Relaxed crystal structures

CuGa5Te8 (P-42m), relaxed in r2SCAN+rVV10:
{"group": "P-42m", "cell": {"a": 5.9, "c": 11.951}, "sites": [["Cu", "1a", 0, 0, 0], ["Ga", "1b", 0.5, 0.5, 0.5], ["Ga", "4m", 0, 0.5, 0.2437], ["Te", "4n", 0.2311, 0.2311, 0.3838], ["Te", "4n", 0.261, 0.261, 0.8867]]}

AgAl5Te8 (P-42m), relaxed in r2SCAN+rVV10:
{"group": "P-42m", "cell": {"a": 5.94, "c": 12.338}, "sites": [["Ag", "1a", 0, 0, 0], ["Al", "1b", 0.5, 0.5, 0.5], ["Al", "4m", 0, 0.5, 0.2516], ["Te", "4n", 0.2329, 0.2329, 0.3871], ["Te", "4n", 0.2696, 0.2696, 0.8716]]}

AgGa5Te8 (P-42m), relaxed in r2SCAN+rVV10:
{"group": "P-42m", "cell": {"a": 5.921, "c": 12.251}, "sites": [["Ag", "1a", 0, 0, 0], ["Ga", "1b", 0.5, 0.5, 0.5], ["Ga", "4m", 0, 0.5, 0.2512], ["Te", "4n", 0.2301, 0.2301, 0.3877], ["Te", "4n", 0.2716, 0.2716, 0.8742]]}
